Relaxed surfaces of Na2RuTaO6 (P21/c)

Miller indices refer to the conventional cell with roughly a = 7.7 Å, b = 5.4 Å, c = 5.5 Å, beta = 90.1°. A slab's termination, or an adsorbate's site, needn't be the most stable one. Unless it was free, the lattice is the bulk crystal's, which may come from another functional.

A (100) slab (8 Na, 24 O, 4 Ru and 4 Ta atoms, net moment 0.5 μB), relaxed in r2SCAN with the first 18 atoms held:
40
Lattice="5.3669 0 0 0 5.424 0 0 0 28.598" pbc="T T F"
O 0.36 2.711 11.257
O 2.323 5.423 11.257
O 3.741 1.727 12.93
O 4.309 4.439 12.93
Ta 2.683 0.091 13.196
Ta 0 2.803 13.196
O 1.058 1.168 13.463
O 1.626 3.88 13.463
O 3.044 0.183 15.135
O 5.007 2.895 15.135
Na 2.666 2.653 15.187
Na 0.018 5.365 15.187
O 1.144 1.285 16.767
O 1.54 3.997 16.767
Ru 2.683 0.122 17.039
Ru 0 2.834 17.039
O 3.827 1.67 17.311
O 4.223 4.382 17.311
O 3.045 0.146 7.508
O 5.004 2.857 7.507
Na 2.712 2.556 7.583
Na 5.337 5.268 7.583
O 1.128 1.214 9.05
O 1.555 3.926 9.049
Ru 2.697 0.044 9.288
Ru 5.349 2.756 9.289
O 3.815 1.611 9.659
O 4.235 4.323 9.66
Na 5.357 0.25 11.192
Na 2.692 2.962 11.193
Na 5.317 0.292 18.795
Na 2.736 3.002 18.8
O 2.293 0.074 19.096
O 0.393 2.783 19.098
Ta 2.61 0.131 20.893
Ta 0.077 2.843 20.893
O 3.952 1.551 20.968
O 4.099 4.264 20.964
O 1.258 1.398 21.466
O 1.429 4.111 21.466

A (201) slab (16 Na, 48 O, 8 Ru and 8 Ta atoms), relaxed in r2SCAN:
80
Lattice="5.3669 0 0 0 13.2448 0 0 0 27.3796" pbc="T T F"
O 4.907 6.128 6.983
O 0.004 12.336 7.02
Na 0.173 10.221 7.82
Na 5.258 3.796 7.87
O 2.155 3.5 8.108
Ta 0.048 0.159 8.432
Ru 0.058 6.895 8.404
O 1.488 7.997 8.422
O 3.271 9.973 8.352
O 4.307 1.69 8.458
O 1.821 0.642 8.823
Ta 2.63 2.403 9.426
O 4.078 7.515 9.526
O 0.382 5.519 9.655
Ru 2.711 8.977 9.72
Na 2.69 5.642 9.83
Na 2.71 11.97 9.871
O 4.949 12.353 9.89
O 1.104 10.092 10.101
O 3.796 3.648 10.348
O 1.089 2.89 10.552
O 3.831 9.916 10.973
O 3.063 1.088 11.331
Ta 5.358 4.345 11.348
O 2.178 7.684 11.27
Ru 0.022 11.014 11.409
Na 5.358 1.007 11.535
Na 5.263 7.937 11.515
O 1.517 12.153 11.828
O 4.246 5.848 12.014
O 1.591 5.129 12.153
O 4.207 12.101 12.512
Ru 2.727 0.047 12.836
Na 2.656 3.102 12.78
Ta 2.646 6.682 12.802
O 0.401 9.871 12.846
O 4.991 3.326 12.889
Na 2.705 10.149 13.017
O 1.224 1.151 13.407
O 3.764 8.111 13.56
O 1.08 7.355 13.822
O 3.908 1.07 13.975
Na 0.022 5.318 14.365
Ru 0.044 2.174 14.546
O 3.085 5.596 14.536
O 2.308 12.14 14.493
Ta 5.329 8.785 14.58
Na 5.339 12.364 14.601
O 1.523 3.365 14.87
O 4.275 10.338 15.23
O 1.562 9.619 15.369
O 4.201 3.313 15.555
Na 2.674 1.215 15.847
Na 2.58 7.53 15.867
Ru 2.706 4.452 15.972
Ta 2.674 11.122 16.034
O 0.379 1.133 16.051
O 4.861 7.782 16.112
O 1.147 5.55 16.409
O 3.772 12.577 16.831
O 1.113 11.818 17.035
O 3.787 5.374 17.28
O 2.266 3.114 17.492
Na 0.027 3.497 17.511
Na 0.007 9.824 17.551
Ru 0.027 6.49 17.661
O 3.066 9.948 17.728
O 1.395 7.951 17.856
Ta 5.314 13.064 17.956
O 4.505 1.581 18.559
O 1.624 0.531 18.924
Ta 2.731 2.063 18.95
O 0.587 5.494 19.03
O 4.171 7.469 18.96
Ru 2.742 8.572 18.978
O 4.838 11.968 19.275
Na 2.574 11.67 19.511
Na 2.856 5.245 19.561
O 2.687 3.131 20.362
O 2.223 9.339 20.399

A (20-1) slab (16 Na, 48 O, 8 Ru and 8 Ta atoms), relaxed in r2SCAN:
80
Lattice="5.3669 0 0 0 13.3441 0 0 0 27.1717" pbc="T T F"
O 2.384 5.06 6.869
O 3.072 12.025 6.945
Na 2.969 0.806 7.821
Na 2.623 7.328 7.781
O 0.637 1.191 8.204
O 4.869 7.553 8.154
O 1.139 9.878 8.183
Ru 2.694 4.195 8.296
Ta 2.569 11.081 8.361
O 3.988 2.936 8.452
O 3.992 10.171 9.167
O 1.214 3.717 9.314
Ta 0.002 8.716 9.422
Ru 0.079 2.101 9.626
Na 5.353 5.635 9.595
O 2.149 12.346 9.648
O 3.08 5.445 9.668
O 1.635 7.801 9.939
Na 5.282 12.147 9.974
O 4.122 0.763 10.22
O 1.471 1.458 10.775
O 4.273 7.813 10.787
O 0.463 10.117 11.191
Ru 2.688 0.057 11.307
O 4.896 3.288 11.259
Na 2.631 3.425 11.256
Ta 2.67 6.752 11.285
Na 2.798 9.889 11.467
O 1.081 5.638 11.653
O 3.839 11.927 11.875
O 1.147 12.572 12.21
O 3.768 5.577 12.365
Na 0.029 1.229 12.692
Ta 5.337 4.412 12.707
O 2.283 7.903 12.721
Ru 0.051 11.079 12.738
O 3.098 1.053 12.842
Na 5.345 7.706 12.944
O 1.517 3.344 13.229
O 4.225 9.69 13.432
O 1.542 10.351 13.741
O 4.201 3.352 13.944
Na 2.661 12.335 14.229
O 0.414 5.644 14.331
Ru 2.735 8.963 14.435
Ta 2.654 2.285 14.467
Na 2.712 5.469 14.481
O 4.966 12.138 14.453
O 1.085 1.119 14.808
O 3.831 7.47 14.964
O 1.156 8.114 15.299
O 3.765 1.059 15.52
Na 0.115 10.151 15.706
Na 5.315 3.273 15.917
O 2.213 3.409 15.914
Ru 0.005 6.64 15.867
Ta 5.353 13.29 15.888
O 3.147 9.925 15.982
O 4.154 5.24 16.399
O 1.587 12.225 16.387
O 1.438 5.933 16.955
Na 2.6 7.892 17.197
O 4.316 12.244 17.235
O 0.399 1.254 17.503
Ru 2.762 4.596 17.548
O 4.832 7.697 17.525
Na 2.671 1.061 17.578
Ta 2.685 11.324 17.751
O 3.898 2.98 17.859
O 1.316 9.864 18.009
O 1.305 3.76 18.722
Ta 5.255 8.959 18.814
Ru 0.011 2.5 18.877
O 3.32 5.506 18.97
O 3.83 10.17 18.992
O 2.181 12.486 19.021
Na 0.285 5.889 19.353
Na 5.302 12.709 19.396
O 0.385 8.014 20.23
O 5.067 1.634 20.303

A (210) slab (16 Na, 48 O, 8 Ru and 8 Ta atoms), relaxed in r2SCAN with the first 27 atoms held:
80
Lattice="5.424 0 0 0.0608 13.2015 0 0 0 27.5551" pbc="T T F"
O 0.183 9.729 11.631
O 1.285 12.223 11.851
O 3.997 11.902 12.082
O 1.168 6.006 12.239
O 3.88 5.544 12.57
O 2.895 8.133 12.774
Na 0.242 1.203 12.903
Ta 0.091 4.529 12.969
Na 5.365 7.856 13.035
Ru 0.122 11.13 12.969
O 2.711 0.926 13.164
O 1.727 3.514 13.368
O 4.439 3.052 13.699
O 1.67 10.358 13.856
O 4.382 10.037 14.087
O 0.06 12.531 14.307
Ta 2.803 2.347 14.531
Ru 2.834 8.948 14.531
Na 3.015 12.194 14.485
Na 2.653 5.702 14.577
O 0.183 5.365 14.755
O 1.285 7.86 14.976
O 3.997 7.538 15.206
O 1.168 1.642 15.364
O 3.88 1.181 15.694
O 2.895 3.769 15.898
Na 0.303 10.041 16.027
O 2.803 11.77 6.88
O 3.274 5.176 7.231
Na 2.611 0.867 7.784
Na 3.053 7.467 8.072
O 0.164 7.635 8.176
Ru 2.794 4.181 8.523
Ta 2.664 11.062 8.493
O 0.305 0.819 8.638
O 1.115 3.425 8.621
O 3.863 2.709 8.774
O 0.966 10.408 8.933
O 3.842 9.689 9.019
Ta 0.117 8.689 9.628
O 2.971 12.527 9.604
Ru 0.106 2.154 9.827
Na 0.197 5.535 9.765
Na 5.34 12.221 10.019
O 2.675 5.236 10.056
O 1.813 7.946 10.252
O 4.445 7.406 10.602
O 1.673 1.587 10.813
O 4.354 1.157 11.021
O 5.373 3.719 11.185
Ru 2.781 0.142 11.441
Na 3.047 3.33 11.511
Ta 2.799 6.754 11.469
Na 2.648 10.04 11.57
Ta 0.072 0.144 16.05
Na 5.333 3.503 16.071
Ru 0.155 6.735 16.058
O 2.74 9.765 16.277
O 1.747 12.345 16.583
O 1.716 6.101 16.93
O 4.504 11.866 16.853
O 4.487 5.692 17.268
O 0.122 8.22 17.446
Na 3.019 7.849 17.491
Na 2.626 1.28 17.634
Ru 2.875 4.708 17.716
Ta 2.869 11.328 17.824
O 0.229 1.057 17.926
O 1.232 3.665 18.106
O 3.877 3.054 18.219
O 1.16 10.676 18.771
O 3.696 9.823 18.939
Ru 0.064 2.601 19.026
Ta 5.458 9.188 19.016
O 3.124 12.655 19.018
O 2.854 5.455 19.336
Na 0.488 5.964 19.432
Na 5.424 12.617 19.49
O 0.385 8.042 20.326
O 5.385 2.25 20.661

A (011) slab (24 Na, 72 O, 12 Ru and 12 Ta atoms), relaxed in r2SCAN:
120
Lattice="7.6304 0 0 0.0865 15.3709 0 0 0 26.6038" pbc="T T F"
Na 0.079 5.673 7.411
Na 0.098 2.074 7.507
O 6.12 3.694 7.489
O 1.686 4.098 7.486
Na 3.54 5.821 7.594
O 6.063 0.406 7.658
Na 4.157 1.911 7.732
O 1.703 7.355 7.672
O 3.944 11.687 8.851
O 2.041 1.841 8.96
O 3.903 4.047 9.132
O 6.069 5.92 9.099
O 3.956 7.527 9.152
O 2.124 9.641 9.159
O 6.01 13.49 9.226
O 3.949 15.309 9.163
Ta 1.952 3.886 9.285
Ta 5.845 3.89 9.285
Ru 5.833 0.048 9.391
Ru 1.976 7.734 9.397
O 0.131 11.465 9.354
Ta 2.108 11.497 9.524
Ta 5.787 11.622 9.519
Ru 2.038 0.042 9.641
O 5.655 9.637 9.613
O 5.638 1.997 9.714
Ru 5.793 7.734 9.663
O 2 13.496 9.697
O 0.115 0.143 9.767
O 1.882 5.771 9.762
O 0.071 7.904 9.804
O 0.09 3.718 9.861
Na 3.718 5.826 11.177
Na 0.101 5.814 11.264
O 2.38 11.299 11.313
O 5.5 11.803 11.308
Na 7.666 13.576 11.258
O 2.4 0.427 11.414
Na 0.082 1.917 11.394
Na 4.142 1.927 11.439
O 2.375 3.489 11.383
O 5.486 4.289 11.405
O 5.402 7.374 11.435
O 2.294 7.992 11.423
Na 3.969 13.604 11.351
O 5.649 15.181 11.429
Na 0.323 9.588 11.464
Na 4.01 9.579 11.557
O 0.156 11.804 12.835
O 6.052 9.621 12.882
O 5.997 2.004 13.025
O 0.136 4.143 13.035
O 0.125 7.489 12.973
O 2.359 13.529 12.998
O 0.205 15.204 12.987
O 2.322 5.796 13.077
Ta 2.074 3.859 13.184
Ta 5.818 3.945 13.202
Ru 2.008 0.053 13.302
Ru 5.824 0.053 13.302
Ru 2.052 7.739 13.302
Ru 5.867 7.739 13.302
Ta 5.916 11.532 13.401
Ta 2.03 11.618 13.419
O 1.781 9.681 13.526
O 3.898 0.273 13.617
O 1.745 1.948 13.606
O 3.978 7.988 13.631
O 3.968 11.334 13.569
O 5.737 13.473 13.578
O 5.682 5.856 13.722
O 3.947 3.673 13.769
Na 0.093 5.898 15.047
Na 3.78 5.889 15.14
O 6.085 0.297 15.174
O 1.81 7.485 15.181
O 6.332 8.104 15.169
O 6.248 11.188 15.199
O 1.728 11.988 15.221
Na 4.022 13.56 15.21
Na 7.592 13.551 15.165
O 1.703 15.051 15.19
Na 0.134 1.873 15.253
Na 4.068 1.901 15.346
O 6.234 3.674 15.296
O 1.724 4.178 15.291
Na 4.003 9.663 15.339
Na 0.386 9.651 15.427
O 4.013 11.759 16.743
O 4.032 7.574 16.8
O 2.222 9.706 16.841
O 3.988 15.334 16.837
O 2.103 1.981 16.907
Ru 5.941 7.744 16.94
O 6.096 13.48 16.89
Ru 1.979 0.064 16.963
O 6.079 5.84 16.991
Ta 5.947 3.855 17.085
Ta 1.995 3.981 17.08
Ru 5.814 0.059 17.213
O 3.973 4.012 17.25
Ru 2.128 7.743 17.206
Ta 2.152 11.591 17.318
Ta 5.889 11.587 17.318
O 0.155 0.168 17.44
O 5.724 1.987 17.377
O 1.979 5.836 17.445
O 0.148 7.95 17.452
O 5.664 9.557 17.505
O 0.2 11.43 17.471
O 2.063 13.636 17.644
O 0.16 3.79 17.753
O 2.4 8.123 18.932
Na 7.577 13.566 18.871
O 5.671 15.071 18.946
Na 0.563 9.656 19.01
O 2.417 11.379 19.118
O 5.614 11.783 19.115
Na 4.006 13.403 19.097
Na 4.024 9.804 19.192
